Relaxed structures: R-3c AlF3(11-20) on Fm-3m CaS(100)

3 cells of AlF3(11-20) on 6 of CaS(100), with [1-100] along [011]; the film is strained by −3.2% and −3.4% in the plane and +0.5% along its normal. The learned potential PET-MAD placed the film on the substrate, for up to three pairs of terminations. DFT then relaxed up to 6 Å on each side of the interface, with the rest of the substrate held and the rest of the film rigid, and the same atoms of each slab alone.

The interface (48 Al, 42 Ca, 144 F and 42 S atoms), relaxed in r2SCAN+rVV10:
276
Lattice="8.0386 0 0 0 12.0579 0 0 0 51.84" pbc="T T F"
S 2.013 2.008 6.709
S 6.032 2.008 6.709
S 2.013 6.027 6.709
S 6.032 6.027 6.709
S 2.013 10.046 6.709
S 6.032 10.046 6.709
Ca 0.003 4.017 6.79
Ca 4.023 4.017 6.79
Ca 0.003 8.036 6.79
Ca 4.023 8.036 6.79
Ca 0.003 12.055 6.79
Ca 4.023 12.055 6.79
Ca 2.012 2.009 9.549
Ca 6.031 2.009 9.549
Ca 2.012 6.028 9.549
Ca 6.031 6.028 9.549
Ca 2.012 10.047 9.549
Ca 6.031 10.047 9.549
S 0 -0.001 9.583
S 4.02 -0.001 9.583
S 0 4.019 9.583
S 4.02 4.019 9.583
S 0 8.038 9.583
S 4.02 8.038 9.583
Ca 0 0 12.406
Ca 4.019 0 12.406
S 2.01 2.01 12.406
S 6.029 2.01 12.406
Ca 0 4.019 12.406
Ca 4.019 4.019 12.406
S 2.01 6.029 12.406
S 6.029 6.029 12.406
Ca 0 8.039 12.406
Ca 4.019 8.039 12.406
S 2.01 10.048 12.406
S 6.029 10.048 12.406
S 0 0 15.248
S 4.019 0 15.248
Ca 2.01 2.01 15.248
Ca 6.029 2.01 15.248
S 0 4.019 15.248
S 4.019 4.019 15.248
Ca 2.01 6.029 15.248
Ca 6.029 6.029 15.248
S 0 8.039 15.248
S 4.019 8.039 15.248
Ca 2.01 10.048 15.248
Ca 6.029 10.048 15.248
Ca 0 0 18.09
Ca 4.019 0 18.09
S 2.01 2.01 18.09
S 6.029 2.01 18.09
Ca 0 4.019 18.09
Ca 4.019 4.019 18.09
S 2.01 6.029 18.09
S 6.029 6.029 18.09
Ca 0 8.039 18.09
Ca 4.019 8.039 18.09
S 2.01 10.048 18.09
S 6.029 10.048 18.09
S 4.003 0.024 20.916
S 8.035 0.039 20.929
Ca 2.013 1.972 20.899
Ca 6.002 2.013 20.948
S 0.064 4.005 20.946
S 3.954 4.034 20.947
Ca 6.054 6.027 20.949
Ca 2.004 6.067 20.899
S 0.014 8.016 20.915
S 4.021 8 20.93
Ca 2.009 10.049 20.948
Ca 6.028 10.049 20.901
S 6.028 10.049 23.62
S 5.931 2.068 23.727
Ca 8.014 3.948 23.739
Ca 4.041 4.093 23.741
S 6.124 5.973 23.731
S 2.009 10.049 23.662
Ca 4.122 8.048 23.772
Ca 8.024 8.104 23.803
Ca 4.031 11.995 23.81
Ca 7.931 12.049 23.77
S 1.939 1.905 24.302
S 2.072 6.134 24.3
F 5.561 8.088 25.83
F 6.471 12.009 25.83
F 3.668 3.922 25.907
F 0.336 4.112 25.906
F 0.584 8.092 25.983
F 3.418 12.008 25.988
F 3.215 8.235 26.195
F 0.785 11.862 26.193
F 6.021 4.018 26.325
Al 2.128 0.968 26.58
Al 1.871 7.073 26.578
Al 4.682 3.094 26.972
Al 7.361 4.943 26.97
Al 4.669 8.948 26.968
Al 7.368 11.151 26.966
F 3.395 1.994 27.344
F 0.608 6.046 27.345
F 6.016 10.052 27.303
F 0.92 1.993 27.637
F 3.07 6.055 27.646
F 5.837 1.992 27.742
F 6.206 6.043 27.747
F 0.425 10.036 27.746
F 3.572 10.063 27.745
F 2.214 0.02 28.244
F 1.787 8.009 28.25
F 7.224 0.034 28.406
F 7.519 3.981 28.41
F 4.515 4.059 28.409
F 4.814 8.003 28.405
F 2.002 4.017 28.638
F 7.317 8.05 28.682
F 4.722 12.04 28.68
Al 0.71 2.946 29.194
Al 3.287 5.093 29.196
Al 0.678 9.008 29.204
Al 3.322 11.085 29.204
Al 6.014 1.015 29.27
Al 6.022 7.021 29.273
F 7.378 1.993 29.805
F 4.653 6.05 29.809
F 2 10.046 29.762
F 1.854 1.985 30.134
F 2.147 6.06 30.131
F 4.475 10.038 30.147
F 4.866 2.024 30.154
F 7.175 6.013 30.15
F 7.564 10.053 30.15
F 6.19 0.018 30.748
F 0.478 3.998 30.7
F 3.517 4.036 30.697
F 0.846 8.042 30.71
F 5.844 8.019 30.75
F 3.149 12.056 30.706
F 0.657 0.004 31.064
F 6.021 4.016 31.063
F 3.342 8.035 31.062
Al 1.999 1.006 31.637
Al 4.679 3.015 31.637
Al 7.358 5.025 31.637
Al 1.999 7.034 31.637
Al 4.678 9.044 31.637
Al 7.358 11.054 31.637
F 3.339 2.011 32.202
F 0.659 6.03 32.202
F 6.018 10.049 32.202
F 0.849 2.015 32.566
F 5.829 2.005 32.567
F 3.149 6.024 32.567
F 6.208 6.035 32.566
F 0.47 10.044 32.567
F 3.529 10.054 32.566
F 2.186 0.003 33.115
F 4.489 4.017 33.114
F 7.545 4.022 33.115
F 1.81 8.036 33.114
F 4.866 8.042 33.115
F 7.169 12.056 33.114
F 4.678 0.002 33.48
F 1.998 4.021 33.48
F 7.357 8.04 33.48
Al 6.018 1.006 34.046
Al 0.659 3.015 34.045
Al 3.339 5.025 34.046
Al 6.018 7.034 34.045
Al 0.659 9.044 34.046
Al 3.339 11.054 34.045
F 7.358 2.011 34.611
F 4.678 6.03 34.611
F 1.999 10.049 34.611
F 1.81 2.005 34.975
F 4.869 2.015 34.974
F 2.189 6.035 34.974
F 7.169 6.024 34.975
F 4.489 10.044 34.975
F 7.548 10.054 34.974
F 6.205 0.003 35.524
F 0.47 4.017 35.523
F 3.526 4.022 35.524
F 0.846 8.042 35.524
F 5.829 8.036 35.523
F 3.149 12.056 35.523
F 0.658 0.002 35.889
F 6.017 4.021 35.889
F 3.338 8.04 35.889
Al 1.999 1.006 36.455
Al 4.679 3.015 36.454
Al 7.358 5.025 36.455
Al 1.999 7.034 36.454
Al 4.678 9.044 36.455
Al 7.358 11.054 36.454
F 3.339 2.011 37.02
F 0.659 6.03 37.02
F 6.018 10.049 37.02
F 0.849 2.015 37.383
F 5.829 2.005 37.384
F 3.149 6.024 37.384
F 6.208 6.035 37.383
F 0.47 10.044 37.384
F 3.529 10.054 37.383
F 2.186 0.003 37.933
F 4.489 4.017 37.931
F 7.545 4.022 37.933
F 1.81 8.036 37.931
F 4.866 8.042 37.933
F 7.169 12.056 37.931
F 4.678 0.002 38.298
F 1.998 4.021 38.298
F 7.357 8.04 38.298
Al 6.018 1.006 38.864
Al 0.659 3.015 38.863
Al 3.339 5.025 38.864
Al 6.018 7.034 38.863
Al 0.659 9.044 38.864
Al 3.339 11.054 38.863
F 7.358 2.011 39.428
F 4.679 6.03 39.428
F 1.999 10.049 39.428
F 1.82 2.007 39.806
F 4.862 2.032 39.78
F 7.179 6.026 39.806
F 2.182 6.051 39.78
F 4.5 10.045 39.806
F 7.541 10.07 39.78
F 6.194 0.02 40.357
F 0.47 3.993 40.364
F 3.514 4.039 40.357
F 5.829 8.012 40.364
F 0.835 8.059 40.357
F 3.149 12.032 40.364
F 0.656 0.02 40.723
F 6.015 4.039 40.723
F 3.335 8.058 40.723
Al 2.02 0.992 41.291
Al 4.666 3.035 41.273
Al 7.379 5.012 41.291
Al 1.986 7.054 41.273
Al 4.7 9.031 41.291
Al 7.346 11.074 41.273
F 3.364 1.989 41.839
F 0.684 6.008 41.839
F 6.043 10.027 41.839
F 5.884 2.053 42.126
F 3.204 6.073 42.126
F 0.524 10.092 42.126
F 0.864 1.967 42.235
F 6.223 5.987 42.235
F 3.543 10.006 42.235
F 4.467 3.978 42.812
F 1.787 7.997 42.812
F 7.146 12.016 42.812
F 2.22 0.047 42.854
F 2.036 3.98 42.943
F 7.579 4.066 42.854
F 7.395 7.999 42.943
F 4.9 8.086 42.854
F 4.716 12.019 42.943
Al 5.966 1.074 43.59
Al 3.287 5.093 43.59
Al 0.607 9.113 43.59
Al 0.699 2.994 43.666
Al 6.058 7.014 43.666
Al 3.378 11.033 43.666
F 7.389 1.951 44.223
F 4.709 5.97 44.223
F 2.03 9.99 44.223
F 4.945 1.668 44.754
F 2.265 5.688 44.754
F 7.625 9.707 44.754
F 1.49 2.921 45.106
F 6.849 6.94 45.106
F 4.169 10.96 45.106

The strained slab of R-3c AlF3(11-20) alone (48 Al and 144 F atoms), relaxed in r2SCAN+rVV10:
192
Lattice="8.0386 0 0 0 12.0579 0 0 0 33.6" pbc="T T F"
F 3.013 0.561 7.12
F 0.983 7.492 7.125
F 3.627 3.543 7.174
F 0.356 4.527 7.154
F 5.738 8.541 7.169
F 6.305 11.541 7.152
F 0.646 0.01 7.796
F 6.017 4.025 7.802
F 3.35 8.041 7.798
Al 2.046 0.966 8.389
Al 4.624 3.071 8.4
Al 7.412 4.976 8.399
Al 1.952 7.082 8.392
Al 4.742 8.99 8.402
Al 7.295 11.109 8.396
F 3.346 2.003 9.091
F 0.66 6.034 9.09
F 6.017 10.051 9.105
F 5.802 1.967 9.174
F 0.875 2.063 9.174
F 3.124 5.982 9.175
F 6.231 6.076 9.175
F 0.429 10 9.167
F 3.567 10.102 9.168
F 7.194 0.052 9.843
F 7.521 3.976 9.849
F 4.84 7.992 9.849
F 1.831 8.086 9.838
F 2.168 12.02 9.834
F 4.514 4.063 9.854
F 4.676 0.007 10.181
F 1.999 4.02 10.182
F 7.351 8.043 10.179
Al 6 1.029 10.729
Al 0.677 2.998 10.732
Al 3.319 5.045 10.733
Al 6.035 7.016 10.731
Al 0.637 9.064 10.725
Al 3.355 11.04 10.725
F 7.356 2.017 11.295
F 4.676 6.035 11.294
F 1.997 10.053 11.283
F 1.816 1.988 11.646
F 4.854 2.034 11.645
F 7.178 6.008 11.644
F 2.179 6.057 11.644
F 4.49 10.026 11.642
F 7.539 10.072 11.647
F 6.202 0.024 12.222
F 0.477 4.002 12.224
F 3.515 4.032 12.22
F 5.835 8.021 12.223
F 0.842 8.057 12.214
F 3.153 12.05 12.213
F 6.016 4.021 12.572
F 3.337 8.041 12.575
F 0.66 12.056 12.572
Al 1.997 1.007 13.14
Al 4.677 3.017 13.139
Al 7.356 5.026 13.14
Al 1.997 7.036 13.139
Al 4.676 9.046 13.14
Al 7.356 11.055 13.139
F 3.337 2.012 13.705
F 0.657 6.031 13.705
F 6.016 10.051 13.705
F 0.847 2.017 14.068
F 5.827 2.007 14.069
F 3.147 6.026 14.069
F 6.206 6.036 14.068
F 0.468 10.045 14.069
F 3.527 10.056 14.068
F 2.184 0.005 14.618
F 7.167 -0.001 14.617
F 4.487 4.019 14.617
F 7.543 4.024 14.618
F 1.808 8.038 14.617
F 4.864 8.043 14.618
F 4.676 0.003 14.983
F 1.996 4.022 14.983
F 7.355 8.042 14.983
Al 6.016 1.007 15.549
Al 0.657 3.017 15.548
Al 3.337 5.026 15.549
Al 6.016 7.036 15.548
Al 0.657 9.046 15.549
Al 3.337 11.055 15.548
F 7.356 2.012 16.114
F 4.677 6.031 16.114
F 1.997 10.051 16.114
F 1.808 2.007 16.478
F 4.867 2.017 16.477
F 2.187 6.036 16.477
F 7.167 6.026 16.478
F 4.487 10.045 16.478
F 7.546 10.056 16.477
F 3.147 -0.001 17.025
F 6.204 0.005 17.027
F 0.468 4.019 17.025
F 3.524 4.024 17.027
F 0.844 8.043 17.027
F 5.827 8.038 17.025
F 0.656 0.003 17.392
F 6.016 4.022 17.392
F 3.336 8.042 17.392
Al 1.997 1.007 17.957
Al 4.677 3.017 17.957
Al 7.356 5.026 17.957
Al 1.997 7.036 17.957
Al 4.676 9.046 17.957
Al 7.356 11.055 17.957
F 3.337 2.012 18.522
F 0.657 6.031 18.522
F 6.016 10.051 18.522
F 0.847 2.017 18.886
F 5.827 2.007 18.887
F 3.147 6.026 18.887
F 6.206 6.036 18.886
F 0.468 10.045 18.887
F 3.527 10.056 18.886
F 2.184 0.005 19.436
F 7.167 -0.001 19.434
F 4.487 4.019 19.434
F 7.543 4.024 19.436
F 1.808 8.038 19.434
F 4.864 8.043 19.436
F 4.676 0.003 19.8
F 1.996 4.022 19.8
F 7.355 8.042 19.8
Al 6.016 1.007 20.366
Al 0.657 3.017 20.366
Al 3.337 5.026 20.366
Al 6.016 7.036 20.366
Al 0.657 9.046 20.366
Al 3.337 11.055 20.366
F 7.356 2.012 20.931
F 4.677 6.031 20.931
F 1.997 10.051 20.931
F 1.818 2.008 21.309
F 4.86 2.033 21.282
F 7.177 6.027 21.309
F 2.18 6.053 21.282
F 4.498 10.047 21.309
F 7.539 10.072 21.282
F 6.192 0.022 21.86
F 0.468 3.995 21.866
F 3.512 4.041 21.86
F 5.827 8.014 21.866
F 0.833 8.06 21.86
F 3.147 12.033 21.866
F 0.654 0.021 22.225
F 6.013 4.04 22.225
F 3.333 8.06 22.225
Al 2.018 0.994 22.794
Al 4.664 3.037 22.776
Al 7.377 5.013 22.794
Al 1.985 7.056 22.776
Al 4.698 9.033 22.794
Al 7.344 11.075 22.776
F 3.362 1.99 23.342
F 0.682 6.01 23.342
F 6.041 10.029 23.342
F 5.882 2.055 23.629
F 3.202 6.074 23.629
F 0.523 10.094 23.629
F 0.862 1.969 23.738
F 6.221 5.988 23.738
F 3.541 10.008 23.738
F 4.465 3.979 24.315
F 1.785 7.999 24.315
F 7.144 12.018 24.315
F 2.218 0.049 24.357
F 2.034 3.982 24.446
F 7.577 4.068 24.357
F 7.393 8.001 24.446
F 4.898 8.087 24.357
F 4.714 12.02 24.446
Al 5.964 1.076 25.093
Al 3.285 5.095 25.093
Al 0.605 9.114 25.093
Al 0.697 2.996 25.168
Al 6.056 7.015 25.168
Al 3.376 11.034 25.168
F 7.387 1.953 25.726
F 4.707 5.972 25.726
F 2.028 9.991 25.726
F 4.943 1.67 26.256
F 2.264 5.689 26.256
F 7.623 9.709 26.256
F 1.488 2.923 26.608
F 6.847 6.942 26.608
F 4.167 10.961 26.608
